Relaxed crystal structures

HfNb2C3 (Immm), relaxed in r2SCAN:
{"group": "Immm", "cell": {"a": 3.204, "b": 4.529, "c": 9.607}, "sites": [["Hf", "2a", 0, 0, 0], ["Nb", "4i", 0, 0, 0.3348], ["C", "4j", 0.5, 0, 0.1687], ["C", "2d", 0.5, 0, 0.5]]}

Nb2CF2 (P-3m1), relaxed in r2SCAN:
{"group": "P-3m1", "cell": {"a": 3.211, "c": 7.076}, "sites": [["C", "1a", 0, 0, 0], ["Nb", "2d", "1/3", "2/3", 0.1542], ["F", "2d", "1/3", "2/3", 0.6562]]}

Nb2CCl2 (P-3m1), relaxed in r2SCAN:
{"group": "P-3m1", "cell": {"a": 3.397, "c": 8.882}, "sites": [["C", "1a", 0, 0, 0], ["Nb", "2d", "1/3", "2/3", 0.1123], ["Cl", "2d", "1/3", "2/3", 0.687]]}

HfNb2C2N (Immm), relaxed in r2SCAN:
{"group": "Immm", "cell": {"a": 3.194, "b": 4.458, "c": 9.671}, "sites": [["Hf", "2a", 0, 0, 0], ["Nb", "4i", 0, 0, 0.324], ["C", "4j", 0.5, 0, 0.167], ["N", "2d", 0.5, 0, 0.5]]}
